Relaxed point defects in Sc6TeO12 (R-3)

Each is one defect in a periodic cell, named by the atoms that it adds and removes. Nearby atoms may have rearranged, and its site needn't be the most stable one. Unless it was free, the lattice is the bulk crystal's, which may come from another functional.

O in place of one Sc atom (O73Sc35Te6, charge +3, atomic moments summing to 3.4 μB), loosely relaxed in r2SCAN:
114
Lattice="0 -10.6845 -2.9118 -9.2531 -5.3423 2.9118 -9.2531 0 -8.7354" pbc="T T T"
O -10.911 -10.393 -10.677
O -12.786 -11.794 -9.305
O -8.489 -7.08 -9.254
Sc -14.759 -11.37 -8.971
Sc -10.109 -3.328 -8.952
Sc -10.583 -7.017 -8.891
Sc -11.496 -10.367 -8.673
Sc -7.743 -8.919 -8.662
Te -13.879 -8.016 -8.71
O -9.856 -9.089 -8.419
O -16.626 -10.885 -8.167
O -11.999 -2.869 -8.184
O -10.468 -12.113 -8.097
O -7.326 -10.887 -8.102
O -17.511 -14.73 -7.738
O -13.261 -9.524 -7.654
O -15.477 -7.761 -7.696
O -6.191 -7.772 -7.675
O -12.841 -6.757 -7.698
O -8.694 -1.437 -7.661
O -12.304 -13.582 -6.876
O -10.371 -6.413 -6.878
O -7.66 -5.562 -6.862
O -14.969 -14.587 -6.839
O -14.461 -11.78 -6.775
O -9.814 -3.705 -6.771
O -7.985 -9.374 -6.541
O -8.515 -12.48 -6.37
O -17.396 -9.078 -6.351
O -13.085 -4.415 -6.36
O -11.081 -10.248 -6.331
O -6.568 -2.363 -6.338
Sc -15.196 -4.391 -6.077
Sc -11.738 -2.912 -6.054
Sc -10.555 -12.462 -5.985
Sc -16.44 -10.89 -6.048
O -10.751 -8.972 -5.981
Sc -6.009 -4.335 -6.009
Sc -7.016 -11.209 -5.931
Te -13.87 -13.368 -5.827
Te -9.255 -5.322 -5.817
Sc -12.464 -6.218 -5.667
Sc -13.301 -10.176 -5.609
Sc -3.808 -10.012 -5.631
Sc -16.072 -7.622 -5.602
Sc -6.804 -7.641 -5.587
Sc -8.526 -2.03 -5.594
O -11.851 -8.4 -5.406
O -5.839 -9.547 -5.333
O -14.6 -6.24 -5.278
O -5.418 -6.233 -5.298
O -15.079 -9.486 -5.246
O -13.307 -14.939 -4.872
O -12.807 -12.113 -4.825
O -8.573 -6.762 -4.772
O -10.84 -5.059 -4.761
O -8.199 -4.051 -4.812
O -10.282 -11.896 -3.956
O -5.157 -1.188 -3.955
O -7.639 -10.983 -3.909
O -5.618 -3.95 -3.936
O -9.756 -9.087 -3.776
O -12.684 -6.604 -3.551
O -13.112 -9.75 -3.533
O -3.926 -9.748 -3.503
O -6.518 -7.806 -3.474
O -3.501 -6.474 -3.466
Sc -14.598 -6.024 -3.153
Sc -10.094 -14.016 -3.124
Sc -5.998 -9.729 -3.092
Sc -2.501 -8.296 -3.137
Sc -5.458 -6.027 -3.126
Sc -11.646 -8.394 -3.003
Te -9.238 -10.675 -2.887
Te -4.604 -2.697 -2.91
Sc -6.807 -13.08 -2.679
Sc -12.564 -11.624 -2.671
Sc -3.364 -11.645 -2.728
Sc -8.434 -7.387 -2.707
Sc -11.382 -5.123 -2.682
Sc -2.151 -5.067 -2.669
Sc -7.943 -3.675 -2.681
O -12.001 -13.556 -2.385
O -5.425 -11.614 -2.367
O -7.337 -5.567 -2.351
O -10.059 -3.589 -2.368
O -10.382 -6.885 -2.325
O -1.162 -6.899 -2.328
O -8.717 -12.222 -1.888
O -10.873 -10.426 -1.88
O -8.139 -9.474 -1.853
O -4.055 -4.194 -1.871
O -6.245 -2.394 -1.93
O -3.618 -1.41 -1.893
O -9.858 -14.509 -1.038
O -5.605 -9.3 -0.997
O -12.241 -8.304 -0.99
O -2.993 -8.32 -0.956
O -5.183 -6.51 -1.012
O -1.026 -1.264 -1.011
O -8.135 -3.808 -0.557
O -6.558 -13.148 -0.54
O -8.479 -7.102 -0.546
O -11.174 -5.128 -0.538
O -1.91 -5.123 -0.544
Sc -10.549 -7.054 -0.195
Sc -7.102 -5.64 -0.236
Te -9.272 -16.011 -0.016
Sc -8.462 -12.655 0.221
Sc -7.947 -8.946 0.242
Sc -3.806 -4.668 0.22
O -10.028 -8.932 0.559
O -5.767 -4.214 0.554
O -7.644 -5.621 1.916

O in place of one Sc atom (O73Sc35Te6, charge -1), loosely relaxed in r2SCAN:
114
Lattice="0 -10.6845 -2.9118 -9.2531 -5.3423 2.9118 -9.2531 0 -8.7354" pbc="T T T"
O -10.875 -10.46 -10.671
O -12.761 -11.834 -9.278
O -8.498 -7.065 -9.257
Sc -10.09 -3.35 -8.985
Sc -14.704 -11.331 -8.94
Sc -10.59 -7.113 -8.85
Sc -11.433 -10.394 -8.453
Sc -8.045 -8.985 -8.541
O -10.004 -9.008 -8.34
O -10.357 -12.243 -8.212
O -16.626 -10.869 -8.205
O -11.966 -2.873 -8.199
O -7.33 -10.846 -8.108
O -17.499 -14.74 -7.721
O -13.414 -9.541 -7.749
O -6.317 -7.899 -7.654
O -15.507 -7.705 -7.738
O -12.854 -6.762 -7.746
O -8.611 -1.454 -7.703
O -14.893 -14.627 -6.871
O -10.365 -6.417 -6.87
O -7.652 -5.592 -6.87
O -9.786 -3.746 -6.853
O -12.306 -13.611 -6.802
O -14.569 -11.881 -6.817
O -11.503 -10.741 -6.486
O -8.464 -12.442 -6.373
O -17.379 -9.095 -6.407
O -13.078 -4.429 -6.395
O -6.505 -2.42 -6.367
Sc -10.564 -12.396 -6.101
Sc -16.395 -10.919 -6.059
O -8.236 -9.221 -6.083
Sc -15.153 -4.387 -6.059
Sc -5.978 -4.362 -6.05
Sc -7.024 -11.079 -6.006
Sc -11.717 -2.953 -6.04
Te -13.936 -13.368 -5.789
Te -9.255 -5.306 -5.837
Sc -12.438 -6.337 -5.657
Sc -13.076 -9.969 -5.596
Sc -3.806 -10.009 -5.603
O -9.572 -9.42 -5.566
Sc -16.009 -7.697 -5.597
Sc -6.809 -7.646 -5.574
Sc -8.412 -1.986 -5.605
O -15.062 -9.536 -5.263
O -5.782 -9.549 -5.291
O -14.632 -6.249 -5.3
O -5.425 -6.24 -5.254
O -12.117 -8.242 -5.242
O -13.321 -14.893 -4.793
O -10.833 -5.018 -4.779
O -8.2 -4.028 -4.83
O -13.028 -12.113 -4.696
O -8.561 -6.704 -4.745
O -9.626 -9.145 -4.102
O -10.243 -11.952 -3.967
O -7.598 -11.016 -3.89
O -5.639 -3.922 -3.932
O -5.18 -1.158 -3.947
O -3.866 -9.757 -3.472
O -6.508 -7.788 -3.45
O -3.476 -6.459 -3.482
O -12.743 -6.421 -3.473
O -13.148 -9.759 -3.413
Sc -10.092 -14.055 -3.161
Sc -5.932 -9.719 -3.154
Sc -11.795 -8.245 -3.238
Sc -14.701 -5.967 -3.162
Sc -2.46 -8.308 -3.139
Sc -5.436 -5.98 -3.135
Te -9.212 -10.75 -2.907
Te -4.597 -2.671 -2.923
Sc -6.759 -13.063 -2.669
Sc -12.594 -11.626 -2.695
Sc -3.312 -11.633 -2.666
Sc -8.396 -7.271 -2.706
Sc -2.121 -5.087 -2.681
Sc -11.42 -5.032 -2.707
Sc -7.932 -3.612 -2.694
O -11.97 -13.562 -2.374
O -10.38 -6.917 -2.415
O -1.127 -6.903 -2.366
O -10.008 -3.603 -2.365
O -5.393 -11.582 -2.347
O -7.318 -5.517 -2.35
O -10.839 -10.366 -1.994
O -8.284 -9.389 -1.943
O -4.028 -4.187 -1.901
O -6.214 -2.381 -1.909
O -3.604 -1.404 -1.878
O -8.67 -12.212 -1.844
O -9.858 -14.531 -1.056
O -12.269 -8.246 -1.051
O -0.956 -1.295 -1.061
O -5.714 -9.245 -1.049
O -3.054 -8.278 -1.039
O -5.211 -6.481 -1.044
O -8.479 -7.067 -0.575
O -11.165 -5.148 -0.569
O -1.896 -5.137 -0.584
O -6.521 -13.137 -0.546
O -8.11 -3.77 -0.547
Sc -10.565 -7.077 -0.273
Sc -7.087 -5.609 -0.219
Te -4.654 -8.005 -0.025
Sc -7.928 -8.936 0.204
Sc -3.768 -4.675 0.226
Sc -8.412 -12.68 0.273
O -10.016 -8.943 0.503
O -5.732 -4.193 0.526
O -7.639 -5.54 1.87
Te -9.252 -5.337 2.893

O in place of one Sc atom (O73Sc35Te6, charge -3), loosely relaxed in r2SCAN:
114
Lattice="0 -10.6845 -2.9118 -9.2531 -5.3423 2.9118 -9.2531 0 -8.7354" pbc="T T T"
O -10.873 -10.469 -10.681
O -12.745 -11.823 -9.279
O -8.49 -7.052 -9.294
Sc -14.692 -11.33 -8.951
Sc -10.091 -3.36 -8.974
Sc -10.564 -7.118 -8.866
Sc -7.991 -8.969 -8.614
O -9.994 -9.008 -8.485
Sc -11.409 -10.386 -8.446
O -10.327 -12.234 -8.219
O -16.598 -10.876 -8.185
O -7.356 -10.881 -8.227
O -11.96 -2.867 -8.184
O -17.453 -14.741 -7.806
O -13.377 -9.502 -7.722
O -6.291 -7.762 -7.726
O -15.518 -7.742 -7.732
O -12.905 -6.721 -7.729
O -8.612 -1.469 -7.731
O -14.888 -14.602 -6.861
O -14.508 -11.859 -6.864
O -10.379 -6.412 -6.873
O -7.655 -5.608 -6.866
O -12.268 -13.599 -6.777
O -9.78 -3.75 -6.844
O -11.526 -10.758 -6.5
O -8.131 -8.984 -6.527
O -8.37 -12.544 -6.43
O -17.38 -9.132 -6.371
O -13.102 -4.391 -6.377
O -6.482 -2.449 -6.382
Sc -10.446 -12.318 -6.102
Sc -7.238 -10.889 -6.063
Sc -15.199 -4.38 -6.065
Sc -16.346 -10.972 -6.044
O -9.043 -9.997 -5.995
Sc -5.955 -4.383 -6.042
Sc -11.702 -2.947 -6.02
Te -13.904 -13.328 -5.796
Te -9.255 -5.326 -5.831
Sc -3.842 -10 -5.59
Sc -13.033 -9.95 -5.572
Sc -16.001 -7.727 -5.595
Sc -6.842 -7.659 -5.577
Sc -12.46 -6.303 -5.644
Sc -8.387 -2.022 -5.623
O -15.038 -9.561 -5.255
O -5.814 -9.533 -5.264
O -14.663 -6.236 -5.301
O -12.128 -8.199 -5.246
O -5.433 -6.25 -5.246
O -13.342 -14.853 -4.769
O -10.835 -4.988 -4.787
O -8.175 -4.073 -4.841
O -13.028 -12.077 -4.676
O -8.596 -6.731 -4.737
O -10.261 -11.882 -3.967
O -7.62 -11.001 -3.857
O -5.638 -3.943 -3.92
O -5.214 -1.157 -3.934
O -9.812 -9.032 -3.617
O -3.88 -9.758 -3.461
O -12.742 -6.358 -3.49
O -13.107 -9.737 -3.38
O -6.569 -7.815 -3.448
O -3.535 -6.491 -3.419
Sc -11.741 -8.207 -3.237
Sc -14.706 -5.972 -3.153
Sc -10.095 -13.98 -3.145
Sc -5.982 -9.741 -3.134
Sc -2.481 -8.305 -3.124
Sc -5.498 -6.026 -3.132
Te -9.256 -10.672 -2.868
Te -4.619 -2.66 -2.921
Sc -6.793 -13.049 -2.691
Sc -12.587 -11.616 -2.652
Sc -3.314 -11.629 -2.67
Sc -8.509 -7.409 -2.712
Sc -2.15 -5.102 -2.655
Sc -11.431 -4.963 -2.689
Sc -7.912 -3.647 -2.683
O -11.995 -13.545 -2.354
O -5.384 -11.604 -2.353
O -10.413 -6.766 -2.367
O -1.136 -6.919 -2.341
O -7.363 -5.563 -2.35
O -10.009 -3.54 -2.347
O -8.693 -12.242 -1.88
O -4.003 -4.159 -1.883
O -6.196 -2.475 -1.85
O -3.608 -1.39 -1.882
O -10.842 -10.596 -1.788
O -8.145 -9.499 -1.812
O -9.883 -14.536 -1.063
O -5.639 -9.268 -1.05
O -12.273 -8.223 -1.055
O -0.976 -1.299 -1.063
O -3.052 -8.241 -1.027
O -5.248 -6.495 -1.041
O -6.524 -13.123 -0.559
O -8.51 -7.105 -0.573
O -1.902 -5.137 -0.553
O -11.184 -5.094 -0.531
O -8.133 -3.794 -0.539
Sc -10.603 -7.038 -0.258
Sc -7.12 -5.626 -0.244
Te -4.65 -7.999 -0.013
Sc -8.423 -12.655 0.226
Sc -7.952 -8.951 0.24
Sc -3.786 -4.652 0.235
O -10.04 -8.94 0.526
O -5.756 -4.214 0.536
O -7.664 -5.569 1.833
Te -9.257 -5.342 2.872

O in place of one Sc atom (O73Sc35Te6, charge +2, atomic moments summing to 2.5 μB), loosely relaxed in r2SCAN:
114
Lattice="0 -10.6845 -2.9118 -9.2531 -5.3423 2.9118 -9.2531 0 -8.7354" pbc="T T T"
O -10.898 -10.411 -10.662
O -12.787 -11.808 -9.3
O -8.494 -7.097 -9.257
Sc -14.762 -11.371 -8.976
Sc -10.102 -3.326 -8.95
Sc -10.574 -7.026 -8.88
Sc -11.492 -10.385 -8.663
Te -13.875 -8.025 -8.714
Sc -7.788 -8.976 -8.599
O -9.885 -9.082 -8.386
O -16.628 -10.897 -8.172
O -11.995 -2.871 -8.183
O -10.446 -12.121 -8.115
O -7.281 -10.897 -8.143
O -17.51 -14.745 -7.721
O -13.263 -9.54 -7.662
O -15.474 -7.777 -7.697
O -6.202 -7.799 -7.689
O -12.842 -6.764 -7.7
O -8.685 -1.46 -7.681
O -14.942 -14.601 -6.857
O -12.295 -13.562 -6.872
O -10.371 -6.425 -6.857
O -14.465 -11.8 -6.784
O -7.659 -5.593 -6.849
O -9.818 -3.728 -6.801
O -8.508 -12.452 -6.368
O -8.095 -9.15 -6.435
O -17.395 -9.104 -6.355
O -13.083 -4.418 -6.364
O -6.546 -2.426 -6.382
O -11.103 -10.274 -6.325
Sc -15.193 -4.396 -6.071
Sc -10.537 -12.462 -5.999
Sc -7.049 -11.094 -6.002
Sc -16.438 -10.932 -6.049
O -10.758 -8.993 -5.978
Sc -6.005 -4.359 -6.018
Sc -11.719 -2.925 -6.049
Te -13.874 -13.382 -5.828
Te -9.26 -5.312 -5.813
Sc -12.464 -6.222 -5.663
Sc -13.298 -10.192 -5.613
Sc -3.817 -10.005 -5.617
Sc -16.059 -7.661 -5.604
Sc -6.824 -7.651 -5.579
Sc -8.454 -1.97 -5.595
O -11.862 -8.411 -5.413
O -5.814 -9.551 -5.327
O -15.079 -9.529 -5.261
O -14.606 -6.256 -5.295
O -5.402 -6.235 -5.286
O -13.288 -14.931 -4.862
O -12.832 -12.114 -4.815
O -10.851 -5.03 -4.766
O -8.204 -4.029 -4.821
O -8.583 -6.724 -4.729
O -10.288 -11.894 -3.96
O -5.161 -1.179 -3.953
O -7.649 -10.958 -3.928
O -5.63 -3.938 -3.935
O -9.773 -9.081 -3.777
O -12.68 -6.602 -3.563
O -3.896 -9.756 -3.487
O -13.111 -9.75 -3.536
O -6.522 -7.803 -3.464
O -3.497 -6.474 -3.457
Sc -14.656 -6.042 -3.16
Sc -10.092 -14.018 -3.127
Sc -5.983 -9.729 -3.133
Sc -2.493 -8.295 -3.134
Sc -5.455 -6.019 -3.13
Sc -11.66 -8.376 -3.011
Te -9.241 -10.669 -2.894
Te -4.614 -2.685 -2.907
Sc -6.805 -13.078 -2.687
Sc -12.566 -11.625 -2.672
Sc -3.359 -11.644 -2.722
Sc -8.431 -7.374 -2.694
Sc -11.388 -5.117 -2.683
Sc -2.15 -5.065 -2.669
Sc -7.927 -3.653 -2.693
O -11.99 -13.552 -2.375
O -5.425 -11.609 -2.37
O -10.048 -3.589 -2.37
O -10.384 -6.883 -2.316
O -1.159 -6.895 -2.323
O -7.33 -5.552 -2.345
O -8.71 -12.217 -1.894
O -10.873 -10.432 -1.877
O -8.153 -9.468 -1.851
O -4.058 -4.191 -1.875
O -6.249 -2.38 -1.927
O -3.612 -1.41 -1.89
O -9.848 -14.505 -1.03
O -5.606 -9.302 -1.005
O -12.251 -8.295 -0.994
O -2.993 -8.323 -0.961
O -5.185 -6.514 -1.012
O -1.018 -1.259 -1.014
O -8.132 -3.802 -0.56
O -6.559 -13.152 -0.548
O -8.474 -7.099 -0.54
O -11.167 -5.124 -0.539
O -1.908 -5.126 -0.542
Sc -10.555 -7.049 -0.194
Sc -7.103 -5.631 -0.236
Te -9.265 -16.011 -0.009
Sc -8.461 -12.676 0.234
Sc -7.946 -8.956 0.241
Sc -3.804 -4.667 0.219
O -10.028 -8.931 0.558
O -5.762 -4.211 0.55
O -7.645 -5.607 1.907

O in place of one Sc atom (O73Sc35Te6, charge -2, atomic moments summing to 0.9 μB), loosely relaxed in r2SCAN:
114
Lattice="0 -10.6845 -2.9118 -9.2531 -5.3423 2.9118 -9.2531 0 -8.7354" pbc="T T T"
O -10.879 -10.458 -10.685
O -12.752 -11.819 -9.285
O -8.473 -7.058 -9.287
Sc -10.094 -3.362 -8.975
Sc -14.698 -11.328 -8.95
Sc -10.552 -7.123 -8.854
Sc -7.969 -8.97 -8.652
Sc -11.41 -10.383 -8.462
O -9.953 -9.029 -8.453
O -10.355 -12.246 -8.208
O -16.601 -10.871 -8.186
O -7.363 -10.869 -8.175
O -11.968 -2.872 -8.192
O -17.453 -14.741 -7.801
O -13.382 -9.526 -7.725
O -6.294 -7.817 -7.688
O -15.511 -7.736 -7.732
O -12.887 -6.738 -7.727
O -8.621 -1.462 -7.715
O -14.914 -14.609 -6.851
O -10.349 -6.436 -6.873
O -7.632 -5.594 -6.852
O -12.293 -13.609 -6.8
O -14.527 -11.868 -6.841
O -9.782 -3.751 -6.841
O -11.449 -10.705 -6.489
O -8.437 -12.479 -6.396
O -17.379 -9.118 -6.375
O -8.153 -9.058 -6.441
O -13.099 -4.408 -6.381
O -6.502 -2.437 -6.371
Sc -10.535 -12.373 -6.085
Sc -7.153 -10.957 -6.059
Sc -15.189 -4.387 -6.066
Sc -5.935 -4.363 -6.051
Sc -16.359 -10.941 -6.046
Sc -11.718 -2.948 -6.038
O -9.261 -9.691 -5.943
Te -13.913 -13.344 -5.789
Te -9.251 -5.326 -5.836
Sc -13.028 -9.952 -5.584
Sc -3.832 -9.996 -5.59
Sc -16.006 -7.715 -5.595
Sc -6.8 -7.612 -5.576
Sc -12.459 -6.318 -5.644
Sc -8.418 -2.019 -5.615
O -15.031 -9.545 -5.259
O -5.816 -9.53 -5.286
O -12.111 -8.212 -5.252
O -14.657 -6.238 -5.293
O -5.411 -6.236 -5.249
O -13.337 -14.876 -4.782
O -8.579 -6.739 -4.75
O -10.833 -5.013 -4.785
O -8.199 -4.055 -4.824
O -12.992 -12.096 -4.7
O -10.282 -11.904 -3.945
O -7.652 -10.943 -3.922
O -5.647 -3.93 -3.925
O -5.249 -1.147 -3.922
O -9.789 -9.072 -3.716
O -3.885 -9.758 -3.465
O -6.544 -7.797 -3.455
O -12.745 -6.392 -3.482
O -13.097 -9.753 -3.397
O -3.516 -6.493 -3.428
Sc -11.726 -8.235 -3.246
Sc -14.702 -5.979 -3.155
Sc -10.096 -14.008 -3.149
Sc -5.979 -9.728 -3.14
Sc -2.474 -8.317 -3.118
Sc -5.471 -6.005 -3.122
Te -9.257 -10.675 -2.875
Te -4.621 -2.661 -2.918
Sc -6.777 -13.067 -2.684
Sc -12.557 -11.623 -2.661
Sc -3.325 -11.631 -2.675
Sc -8.479 -7.387 -2.716
Sc -11.427 -5.005 -2.691
Sc -7.927 -3.633 -2.684
Sc -2.138 -5.114 -2.648
O -11.987 -13.558 -2.354
O -5.404 -11.593 -2.359
O -10.401 -6.81 -2.375
O -7.353 -5.547 -2.355
O -1.129 -6.927 -2.339
O -10.017 -3.572 -2.348
O -8.666 -12.22 -1.887
O -4.016 -4.171 -1.894
O -6.216 -2.445 -1.866
O -3.62 -1.39 -1.882
O -10.839 -10.541 -1.801
O -8.161 -9.479 -1.832
O -9.866 -14.531 -1.063
O -5.649 -9.261 -1.05
O -12.289 -8.207 -1.06
O -0.982 -1.299 -1.059
O -3.035 -8.269 -1.01
O -5.223 -6.489 -1.034
O -6.517 -13.13 -0.553
O -8.504 -7.1 -0.574
O -11.186 -5.116 -0.539
O -1.901 -5.148 -0.549
O -8.128 -3.793 -0.541
Sc -10.595 -7.053 -0.261
Sc -7.116 -5.628 -0.244
Te -4.644 -8.007 -0.011
Sc -8.417 -12.65 0.224
Sc -7.949 -8.946 0.231
Sc -3.786 -4.668 0.233
O -10.042 -8.942 0.528
O -5.755 -4.214 0.535
O -7.659 -5.579 1.845
Te -9.261 -5.345 2.875

O in place of one Te atom (O73Sc36Te5, charge +2, atomic moments summing to 3.4 μB), loosely relaxed in r2SCAN:
114
Lattice="0 -10.6845 -2.9118 -9.2531 -5.3423 2.9118 -9.2531 0 -8.7354" pbc="T T T"
O -8.422 -7.226 -9.353
O -12.74 -11.822 -9.273
Sc -10.528 -7.065 -8.983
Sc -10.146 -3.331 -8.984
Sc -14.714 -11.378 -8.94
Sc -11.415 -10.411 -8.47
Sc -7.898 -9.015 -8.421
O -10.379 -12.207 -8.193
O -16.616 -10.892 -8.189
O -10.004 -8.956 -8.195
O -12.038 -2.912 -8.151
O -7.323 -10.925 -8.14
O -17.243 -15.074 -7.804
O -8.743 -1.353 -7.804
O -13.285 -9.513 -7.71
O -6.211 -7.799 -7.668
O -15.499 -7.732 -7.726
O -12.869 -6.758 -7.72
O -12.282 -13.605 -6.85
O -10.244 -6.586 -6.886
O -7.646 -5.59 -6.874
O -9.774 -3.736 -6.851
O -14.915 -14.629 -6.816
O -14.488 -11.86 -6.843
O -16.877 -5.81 -6.66
O -8.477 -12.438 -6.36
O -11.157 -10.468 -6.37
O -17.402 -9.128 -6.355
O -13.1 -4.44 -6.355
O -6.585 -2.466 -6.411
O -8.086 -9.161 -6.338
Sc -16.376 -10.983 -6.072
Sc -10.07 -8.674 -6.05
Sc -5.959 -4.39 -6.061
Sc -10.591 -12.397 -6.049
Sc -7.074 -11.009 -6.006
Sc -15.143 -4.41 -6.013
Sc -11.722 -2.968 -6.039
Te -9.238 -5.318 -5.851
Te -13.88 -13.356 -5.814
Sc -3.766 -10.034 -5.679
O -17.887 -5.469 -5.663
Sc -13.046 -10.006 -5.589
Sc -15.992 -7.778 -5.615
Sc -6.766 -7.72 -5.57
Sc -12.545 -6.306 -5.6
Sc -8.424 -2.003 -5.531
O -15.015 -9.584 -5.299
O -11.953 -8.223 -5.281
O -14.615 -6.295 -5.268
O -5.406 -6.253 -5.28
O -5.7 -9.575 -5.185
O -13.272 -14.877 -4.807
O -12.852 -12.087 -4.811
O -8.669 -6.842 -4.822
O -10.85 -5.058 -4.846
O -8.212 -4.082 -4.798
O -10.279 -11.953 -3.944
O -7.67 -10.932 -3.934
O -9.83 -9.154 -3.942
O -5.643 -3.932 -3.941
O -5.188 -1.155 -3.926
O -13.124 -9.754 -3.468
O -3.933 -9.684 -3.456
O -6.545 -7.802 -3.457
O -12.739 -6.469 -3.465
O -3.486 -6.424 -3.489
Sc -10.099 -14.025 -3.198
Sc -2.422 -8.207 -3.196
Sc -14.707 -6.039 -3.153
Sc -5.45 -6.018 -3.157
Sc -6.067 -9.737 -3.05
Sc -11.735 -8.297 -3.148
Te -9.278 -10.676 -2.926
Te -4.628 -2.686 -2.911
Sc -6.777 -13.126 -2.66
Sc -3.357 -11.673 -2.669
Sc -12.577 -11.623 -2.703
Sc -8.444 -7.344 -2.713
Sc -11.391 -5.058 -2.727
Sc -2.161 -5.026 -2.683
Sc -7.934 -3.628 -2.691
O -12.004 -13.579 -2.392
O -5.431 -11.614 -2.353
O -10.391 -6.884 -2.39
O -7.349 -5.558 -2.372
O -10.019 -3.587 -2.401
O -1.121 -6.805 -2.348
O -2.026 -10.026 -1.998
O -8.663 -12.19 -1.892
O -10.865 -10.42 -1.901
O -8.223 -9.427 -1.9
O -4.051 -4.174 -1.861
O -6.23 -2.411 -1.881
O -3.618 -1.392 -1.875
O -9.697 -14.103 -1.052
O -3.013 -8.224 -1.051
O -5.215 -6.515 -1.05
O -5.643 -9.295 -1.004
O -12.268 -8.266 -1.011
O -1.443 -1.309 -1
O -11.13 -5.133 -0.572
O -8.129 -3.815 -0.564
O -6.524 -13.172 -0.526
O -8.5 -7.091 -0.548
O -1.909 -5.128 -0.529
Sc -10.569 -7.067 -0.265
Sc -7.122 -5.642 -0.306
Te -4.638 -8.014 -0.003
Sc -8.43 -12.723 0.191
Sc -7.954 -8.969 0.243
Sc -3.815 -4.698 0.239
O -10.023 -8.916 0.547
O -5.81 -4.295 0.596

O in place of one Te atom (O73Sc36Te5, charge +4, atomic moments summing to 1.7 μB), loosely relaxed in r2SCAN:
114
Lattice="0 -10.6845 -2.9118 -9.2531 -5.3423 2.9118 -9.2531 0 -8.7354" pbc="T T T"
O -12.709 -11.888 -9.289
O -8.449 -7.218 -9.333
Sc -10.1 -3.408 -9.003
Sc -14.691 -11.366 -8.926
Sc -10.535 -7.14 -8.888
Sc -11.402 -10.447 -8.476
Sc -7.88 -9.015 -8.423
O -10.347 -12.22 -8.191
O -16.59 -10.887 -8.166
O -9.993 -8.996 -8.195
O -12.158 -3.082 -8.158
O -7.285 -10.912 -8.132
O -17.229 -15.056 -7.807
O -8.731 -1.316 -7.81
O -13.297 -9.568 -7.75
O -6.205 -7.792 -7.68
O -15.484 -7.731 -7.721
O -12.822 -6.809 -7.735
O -10.268 -6.589 -6.863
O -7.649 -5.59 -6.876
O -9.801 -3.77 -6.886
O -14.893 -14.616 -6.844
O -12.268 -13.627 -6.845
O -14.458 -11.849 -6.833
O -16.876 -5.778 -6.663
O -13.064 -4.401 -6.485
O -8.475 -12.425 -6.352
O -11.156 -10.481 -6.371
O -17.391 -9.111 -6.355
O -6.549 -2.425 -6.436
O -8.079 -9.163 -6.338
Sc -16.36 -10.986 -6.055
Sc -5.955 -4.37 -6.074
Sc -10.58 -12.401 -6.021
Sc -7.066 -11.003 -5.999
Sc -10.061 -8.704 -6.037
Sc -15.176 -4.386 -6.03
Sc -11.653 -2.989 -5.951
Te -13.871 -13.358 -5.816
Te -9.228 -5.312 -5.847
Sc -3.789 -10.046 -5.679
O -17.884 -5.448 -5.663
Sc -13.054 -10.033 -5.604
Sc -15.969 -7.747 -5.627
Sc -6.769 -7.711 -5.571
Sc -12.481 -6.333 -5.621
Sc -8.378 -1.968 -5.527
O -15.014 -9.566 -5.313
O -11.955 -8.232 -5.294
O -14.553 -6.244 -5.318
O -5.417 -6.236 -5.287
O -5.711 -9.57 -5.172
O -10.853 -5.03 -4.85
O -13.284 -14.895 -4.818
O -12.83 -12.105 -4.814
O -8.676 -6.827 -4.808
O -8.22 -4.054 -4.811
O -9.829 -9.153 -3.955
O -5.668 -3.903 -3.958
O -10.278 -11.956 -3.919
O -7.669 -10.957 -3.924
O -5.149 -1.127 -3.911
O -13.125 -9.756 -3.484
O -6.543 -7.783 -3.454
O -12.713 -6.477 -3.482
O -3.503 -6.415 -3.505
O -3.936 -9.708 -3.446
Sc -10.116 -14.02 -3.159
Sc -2.502 -8.193 -3.196
Sc -14.666 -6.005 -3.164
Sc -5.468 -5.998 -3.168
Sc -6.083 -9.732 -3.051
Sc -11.732 -8.307 -3.148
Te -9.274 -10.664 -2.931
Te -4.65 -2.676 -2.916
Sc -2.232 -4.912 -2.823
Sc -6.784 -13.095 -2.668
Sc -3.385 -11.679 -2.656
Sc -12.59 -11.632 -2.73
Sc -8.442 -7.331 -2.704
Sc -11.386 -5.067 -2.703
Sc -7.949 -3.615 -2.678
O -12.038 -13.588 -2.389
O -10.396 -6.893 -2.356
O -7.351 -5.54 -2.353
O -10.025 -3.588 -2.369
O -5.428 -11.604 -2.332
O -1.14 -6.669 -2.306
O -2.034 -10.039 -2.009
O -8.656 -12.147 -1.855
O -10.877 -10.39 -1.934
O -8.212 -9.42 -1.914
O -4.089 -4.199 -1.901
O -6.238 -2.404 -1.879
O -3.625 -1.42 -1.85
O -3.013 -8.239 -1.055
O -9.751 -13.941 -0.961
O -5.674 -9.279 -1.008
O -12.266 -8.307 -0.981
O -5.169 -6.485 -1.016
O -1.499 -1.437 -0.884
O -1.894 -5.22 -0.656
O -6.532 -13.156 -0.524
O -8.498 -7.09 -0.531
O -11.126 -5.139 -0.52
O -8.147 -3.796 -0.523
Sc -7.154 -5.623 -0.292
Sc -10.559 -7.064 -0.239
Te -4.64 -8.043 -0.003
Sc -3.933 -4.861 0.104
Sc -8.395 -12.682 0.224
Sc -7.93 -8.97 0.228
O -10.006 -8.926 0.54
O -5.823 -4.287 0.587
